Relaxed structures from a DFT study of SiFI2 adsorbed on Si-terminated C49-TiSi2(021) (axes a < c < b)

They can include metastable forms and reference structures, such as a clean host or a free molecule. Learned potentials proposed many of the starting structures, and made any amorphous part.

A slab (FI2Si61Ti30), relaxed in rev-vdW-DF2 with the first 50 atoms held:
94
Lattice="11.7086 0 0 -1.6479 11.592 0 0 0 25" pbc="T T F"
Si 1.822 2.099 6
Si 10.859 4.418 6
Si 8.188 6.736 6
Si 5.517 9.055 6
Si 2.845 11.373 6
Si 8.806 2.053 6.371
Si 6.135 4.371 6.371
Si 3.464 6.689 6.371
Si 0.793 9.008 6.371
Si 9.83 11.326 6.371
Ti 7.108 0.096 7.026
Ti 4.437 2.414 7.026
Ti 1.766 4.732 7.026
Ti -0.906 7.051 7.026
Ti 8.132 9.369 7.026
Ti 11.299 2.226 7.299
Ti 8.627 4.544 7.299
Ti 5.956 6.863 7.299
Ti 3.285 9.181 7.299
Ti 0.614 11.499 7.299
Si 9.6 0.269 7.954
Si 6.929 2.587 7.954
Si 4.258 4.906 7.954
Si 1.586 7.224 7.954
Si -1.085 9.543 7.954
Si 4.876 0.222 8.325
Si 2.205 2.541 8.325
Si -0.466 4.859 8.325
Si 8.571 7.177 8.325
Si 5.9 9.496 8.325
Si 0.732 0.844 9.162
Si 9.77 3.162 9.162
Si 7.098 5.481 9.162
Si 4.427 7.799 9.162
Si 1.756 10.117 9.162
Si 7.717 0.797 9.533
Si 5.045 3.115 9.533
Si 2.374 5.434 9.533
Si -0.297 7.752 9.533
Si 8.74 10.07 9.533
Ti 3.347 1.158 10.188
Ti 0.676 3.477 10.188
Ti 9.713 5.795 10.188
Ti 7.042 8.114 10.188
Ti 4.371 10.432 10.188
Ti 10.209 0.97 10.46
Ti 7.538 3.289 10.46
Ti 4.866 5.607 10.46
Ti 2.195 7.926 10.46
Ti -0.476 10.244 10.46
Si 5.843 1.341 11.131
Si 3.171 3.656 11.131
Si 0.502 5.972 11.131
Si 9.543 8.292 11.131
Si 6.87 10.614 11.149
Si 1.147 1.325 11.513
Si 10.188 3.64 11.513
Si 7.514 5.952 11.508
Si 4.811 8.241 11.483
Si 2.164 10.595 11.508
Si 8.713 1.95 12.319
Si 6.042 4.253 12.323
Si 3.357 6.567 12.328
Si 0.689 8.899 12.322
Si 9.742 11.219 12.32
Si 3.918 1.837 12.793
Si 1.254 4.144 12.806
Si 10.305 6.456 12.793
Si 7.647 8.77 12.847
Si 4.935 11.124 12.847
Ti 11.254 2.175 13.34
Ti 8.58 4.493 13.334
Ti 5.907 6.781 13.311
Ti 3.211 9.121 13.311
Ti 0.569 11.445 13.334
Ti 6.457 2.044 13.618
Ti 3.788 4.367 13.613
Ti 1.119 6.684 13.613
Ti 10.152 8.999 13.618
Ti 7.506 11.347 13.594
Si 5.714 9.281 14.23
Si 4.746 0.152 14.356
Si 2.122 2.451 14.364
Si -0.543 4.764 14.364
Si 8.52 7.038 14.356
Si 8.884 2.16 14.634
Si 6.215 4.466 14.639
Si 3.554 6.794 14.644
Si 0.875 9.1 14.639
Si 9.925 11.418 14.634
Si 6.084 9.713 16.512
F 7.126 10.934 16.738
I 7.037 7.772 17.709
I 4.014 10.345 17.705

A slab (FI2Si61Ti30), relaxed in rev-vdW-DF2 with the first 50 atoms held:
94
Lattice="11.7086 0 0 -1.6479 11.592 0 0 0 25" pbc="T T F"
Si 1.822 2.099 6
Si 10.859 4.418 6
Si 8.188 6.736 6
Si 5.517 9.055 6
Si 2.845 11.373 6
Si 8.806 2.053 6.371
Si 6.135 4.371 6.371
Si 3.464 6.689 6.371
Si 0.793 9.008 6.371
Si 9.83 11.326 6.371
Ti 7.108 0.096 7.026
Ti 4.437 2.414 7.026
Ti 1.766 4.732 7.026
Ti -0.906 7.051 7.026
Ti 8.132 9.369 7.026
Ti 11.299 2.226 7.299
Ti 8.627 4.544 7.299
Ti 5.956 6.863 7.299
Ti 3.285 9.181 7.299
Ti 0.614 11.499 7.299
Si 9.6 0.269 7.954
Si 6.929 2.587 7.954
Si 4.258 4.906 7.954
Si 1.586 7.224 7.954
Si -1.085 9.543 7.954
Si 4.876 0.222 8.325
Si 2.205 2.541 8.325
Si -0.466 4.859 8.325
Si 8.571 7.177 8.325
Si 5.9 9.496 8.325
Si 0.732 0.844 9.162
Si 9.77 3.162 9.162
Si 7.098 5.481 9.162
Si 4.427 7.799 9.162
Si 1.756 10.117 9.162
Si 7.717 0.797 9.533
Si 5.045 3.115 9.533
Si 2.374 5.434 9.533
Si -0.297 7.752 9.533
Si 8.74 10.07 9.533
Ti 3.347 1.158 10.188
Ti 0.676 3.477 10.188
Ti 9.713 5.795 10.188
Ti 7.042 8.114 10.188
Ti 4.371 10.432 10.188
Ti 10.209 0.97 10.46
Ti 7.538 3.289 10.46
Ti 4.866 5.607 10.46
Ti 2.195 7.926 10.46
Ti -0.476 10.244 10.46
Si 5.841 1.338 11.134
Si 3.176 3.66 11.137
Si 0.504 5.973 11.119
Si 9.541 8.291 11.136
Si 6.865 10.608 11.133
Si 1.148 1.317 11.517
Si 10.165 3.618 11.501
Si 7.506 5.959 11.518
Si 4.841 8.275 11.518
Si 2.171 10.6 11.518
Si 8.704 1.934 12.327
Si 6.032 4.261 12.321
Si 3.386 6.582 12.332
Si 0.696 8.91 12.32
Si 9.738 11.21 12.326
Si 3.928 1.819 12.813
Si 1.248 4.143 12.825
Si 10.301 6.459 12.837
Si 7.625 8.781 12.792
Si 4.949 11.104 12.805
Ti 11.252 2.156 13.337
Ti 8.56 4.488 13.339
Ti 5.904 6.812 13.344
Ti 3.244 9.132 13.335
Ti 0.565 11.434 13.352
Ti 6.457 2.051 13.613
Ti 3.774 4.386 13.608
Ti 1.164 6.7 13.575
Ti 10.16 8.995 13.62
Ti 7.481 11.315 13.614
Si -0.649 4.655 14.327
Si 8.46 7.085 14.349
Si 5.822 9.389 14.339
Si 4.798 0.128 14.364
Si 2.141 2.435 14.362
Si 8.878 2.134 14.643
Si 6.193 4.465 14.64
Si 0.898 9.079 14.64
Si 9.903 11.415 14.641
Si 3.465 6.777 14.766
Si 0.691 5.936 15.946
F 1.474 4.837 16.84
I 3.954 7.474 17.163
I -0.778 7.017 17.636

A slab (FI2Si61Ti30), relaxed in rev-vdW-DF2 with the first 50 atoms held:
94
Lattice="11.7086 0 0 -1.6479 11.592 0 0 0 25" pbc="T T F"
Si 1.822 2.099 6
Si 10.859 4.418 6
Si 8.188 6.736 6
Si 5.517 9.055 6
Si 2.845 11.373 6
Si 8.806 2.053 6.371
Si 6.135 4.371 6.371
Si 3.464 6.689 6.371
Si 0.793 9.008 6.371
Si 9.83 11.326 6.371
Ti 7.108 0.096 7.026
Ti 4.437 2.414 7.026
Ti 1.766 4.732 7.026
Ti -0.906 7.051 7.026
Ti 8.132 9.369 7.026
Ti 11.299 2.226 7.299
Ti 8.627 4.544 7.299
Ti 5.956 6.863 7.299
Ti 3.285 9.181 7.299
Ti 0.614 11.499 7.299
Si 9.6 0.269 7.954
Si 6.929 2.587 7.954
Si 4.258 4.906 7.954
Si 1.586 7.224 7.954
Si -1.085 9.543 7.954
Si 4.876 0.222 8.325
Si 2.205 2.541 8.325
Si -0.466 4.859 8.325
Si 8.571 7.177 8.325
Si 5.9 9.496 8.325
Si 0.732 0.844 9.162
Si 9.77 3.162 9.162
Si 7.098 5.481 9.162
Si 4.427 7.799 9.162
Si 1.756 10.117 9.162
Si 7.717 0.797 9.533
Si 5.045 3.115 9.533
Si 2.374 5.434 9.533
Si -0.297 7.752 9.533
Si 8.74 10.07 9.533
Ti 3.347 1.158 10.188
Ti 0.676 3.477 10.188
Ti 9.713 5.795 10.188
Ti 7.042 8.114 10.188
Ti 4.371 10.432 10.188
Ti 10.209 0.97 10.46
Ti 7.538 3.289 10.46
Ti 4.866 5.607 10.46
Ti 2.195 7.926 10.46
Ti -0.476 10.244 10.46
Si 3.171 3.662 11.13
Si 0.5 5.974 11.131
Si 9.538 8.291 11.132
Si 6.873 10.612 11.132
Si 5.846 1.339 11.158
Si 1.142 1.319 11.506
Si 10.183 3.642 11.512
Si 7.513 5.957 11.513
Si 4.842 8.27 11.507
Si 2.139 10.56 11.484
Si 8.715 1.944 12.314
Si 6.04 4.264 12.319
Si 3.37 6.57 12.318
Si 0.685 8.885 12.324
Si 9.727 11.215 12.321
Si 3.907 1.854 12.846
Si 1.247 4.148 12.802
Si 10.291 6.462 12.802
Si 7.623 8.775 12.807
Si 4.983 11.085 12.857
Ti 11.255 2.169 13.327
Ti 8.581 4.491 13.341
Ti 5.904 6.81 13.333
Ti 3.237 9.098 13.309
Ti 0.538 11.435 13.311
Ti 6.486 2.073 13.616
Ti 3.787 4.362 13.619
Ti 1.116 6.685 13.61
Ti 10.154 9 13.614
Ti 7.485 11.322 13.617
Si 4.688 0.018 14.226
Si 2.079 2.467 14.369
Si -0.554 4.773 14.365
Si 8.497 7.077 14.364
Si 5.842 9.367 14.38
Si 8.919 2.147 14.623
Si 6.212 4.486 14.63
Si 3.538 6.782 14.634
Si 0.884 9.108 14.64
Si 9.917 11.416 14.637
Si 4.702 0.264 16.555
F 3.307 0.865 17.096
I 6.425 1.796 17.468
I 3.267 9.652 17.668

A slab (FI2Si61Ti30), relaxed in rev-vdW-DF2 with the first 50 atoms held:
94
Lattice="11.7086 0 0 -1.6479 11.592 0 0 0 25" pbc="T T F"
Si 1.822 2.099 6
Si 10.859 4.418 6
Si 8.188 6.736 6
Si 5.517 9.055 6
Si 2.845 11.373 6
Si 8.806 2.053 6.371
Si 6.135 4.371 6.371
Si 3.464 6.689 6.371
Si 0.793 9.008 6.371
Si 9.83 11.326 6.371
Ti 7.108 0.096 7.026
Ti 4.437 2.414 7.026
Ti 1.766 4.732 7.026
Ti -0.906 7.051 7.026
Ti 8.132 9.369 7.026
Ti 11.299 2.226 7.299
Ti 8.627 4.544 7.299
Ti 5.956 6.863 7.299
Ti 3.285 9.181 7.299
Ti 0.614 11.499 7.299
Si 9.6 0.269 7.954
Si 6.929 2.587 7.954
Si 4.258 4.906 7.954
Si 1.586 7.224 7.954
Si -1.085 9.543 7.954
Si 4.876 0.222 8.325
Si 2.205 2.541 8.325
Si -0.466 4.859 8.325
Si 8.571 7.177 8.325
Si 5.9 9.496 8.325
Si 0.732 0.844 9.162
Si 9.77 3.162 9.162
Si 7.098 5.481 9.162
Si 4.427 7.799 9.162
Si 1.756 10.117 9.162
Si 7.717 0.797 9.533
Si 5.045 3.115 9.533
Si 2.374 5.434 9.533
Si -0.297 7.752 9.533
Si 8.74 10.07 9.533
Ti 3.347 1.158 10.188
Ti 0.676 3.477 10.188
Ti 9.713 5.795 10.188
Ti 7.042 8.114 10.188
Ti 4.371 10.432 10.188
Ti 10.209 0.97 10.46
Ti 7.538 3.289 10.46
Ti 4.866 5.607 10.46
Ti 2.195 7.926 10.46
Ti -0.476 10.244 10.46
Si 5.853 1.332 11.124
Si 3.171 3.669 11.133
Si 0.496 5.982 11.126
Si 9.533 8.288 11.134
Si 6.867 10.606 11.131
Si 1.098 1.279 11.489
Si 10.168 3.641 11.499
Si 7.509 5.961 11.509
Si 4.833 8.257 11.509
Si 2.145 10.542 11.479
Si 8.7 1.941 12.308
Si 6.039 4.268 12.316
Si 3.366 6.555 12.33
Si 0.684 8.863 12.322
Si 9.695 11.185 12.32
Si 3.967 1.842 12.778
Si 1.224 4.191 12.807
Si 10.284 6.459 12.812
Si 7.611 8.772 12.813
Si 4.993 11.086 12.814
Ti 11.193 2.176 13.319
Ti 8.58 4.494 13.323
Ti 5.903 6.797 13.346
Ti 3.242 9.105 13.343
Ti 0.544 11.395 13.286
Ti 6.479 2.062 13.558
Ti 3.793 4.34 13.625
Ti 1.116 6.678 13.618
Ti 10.151 8.996 13.616
Ti 7.471 11.321 13.616
Si 1.936 2.247 14.061
Si 4.681 0.022 14.217
Si -0.58 4.765 14.373
Si 8.485 7.079 14.367
Si 5.815 9.388 14.375
Si 8.869 2.147 14.63
Si 6.259 4.456 14.623
Si 3.55 6.793 14.642
Si 0.874 9.102 14.645
Si 9.904 11.413 14.641
Si 4.429 0.929 16.341
I 3.06 3.281 16.35
F 5.738 1.443 17.133
I 1.529 11.137 17.96

A slab (FI2Si61Ti30), relaxed in rev-vdW-DF2 with the first 50 atoms held:
94
Lattice="11.7086 0 0 -1.6479 11.592 0 0 0 25" pbc="T T F"
Si 1.822 2.099 6
Si 10.859 4.418 6
Si 8.188 6.736 6
Si 5.517 9.055 6
Si 2.845 11.373 6
Si 8.806 2.053 6.371
Si 6.135 4.371 6.371
Si 3.464 6.689 6.371
Si 0.793 9.008 6.371
Si 9.83 11.326 6.371
Ti 7.108 0.096 7.026
Ti 4.437 2.414 7.026
Ti 1.766 4.732 7.026
Ti -0.906 7.051 7.026
Ti 8.132 9.369 7.026
Ti 11.299 2.226 7.299
Ti 8.627 4.544 7.299
Ti 5.956 6.863 7.299
Ti 3.285 9.181 7.299
Ti 0.614 11.499 7.299
Si 9.6 0.269 7.954
Si 6.929 2.587 7.954
Si 4.258 4.906 7.954
Si 1.586 7.224 7.954
Si -1.085 9.543 7.954
Si 4.876 0.222 8.325
Si 2.205 2.541 8.325
Si -0.466 4.859 8.325
Si 8.571 7.177 8.325
Si 5.9 9.496 8.325
Si 0.732 0.844 9.162
Si 9.77 3.162 9.162
Si 7.098 5.481 9.162
Si 4.427 7.799 9.162
Si 1.756 10.117 9.162
Si 7.717 0.797 9.533
Si 5.045 3.115 9.533
Si 2.374 5.434 9.533
Si -0.297 7.752 9.533
Si 8.74 10.07 9.533
Ti 3.347 1.158 10.188
Ti 0.676 3.477 10.188
Ti 9.713 5.795 10.188
Ti 7.042 8.114 10.188
Ti 4.371 10.432 10.188
Ti 10.209 0.97 10.46
Ti 7.538 3.289 10.46
Ti 4.866 5.607 10.46
Ti 2.195 7.926 10.46
Ti -0.476 10.244 10.46
Si 5.837 1.347 11.129
Si 3.172 3.655 11.136
Si 0.512 5.968 11.128
Si 9.534 8.293 11.137
Si 6.868 10.606 11.136
Si 1.147 1.321 11.516
Si 10.183 3.645 11.518
Si 7.496 5.965 11.533
Si 4.851 8.261 11.533
Si 2.176 10.594 11.518
Si 8.712 1.946 12.326
Si 6.032 4.268 12.323
Si 3.377 6.573 12.323
Si 0.702 8.899 12.326
Si 9.733 11.215 12.322
Si 3.917 1.818 12.818
Si 1.248 4.134 12.817
Si 10.313 6.452 12.776
Si 7.623 8.781 12.822
Si 4.936 11.118 12.774
Ti 11.244 2.162 13.333
Ti 8.578 4.491 13.339
Ti 3.24 9.124 13.339
Ti 0.558 11.437 13.334
Ti 5.917 6.814 13.47
Ti 6.448 2.063 13.606
Ti 3.786 4.365 13.61
Ti 1.136 6.674 13.605
Ti 10.159 8.996 13.616
Ti 7.476 11.322 13.617
Si 8.551 7.044 14.344
Si 5.767 9.455 14.341
Si 4.799 0.116 14.357
Si 2.117 2.438 14.36
Si -0.56 4.769 14.358
Si 8.871 2.144 14.642
Si 0.876 9.085 14.643
Si 9.901 11.409 14.635
Si 6.195 4.426 14.7
Si 3.507 6.752 14.705
Si 6.329 7.226 16.018
F 7.163 8.264 16.948
I 7.051 5.041 17.369
I 4.013 7.576 17.359
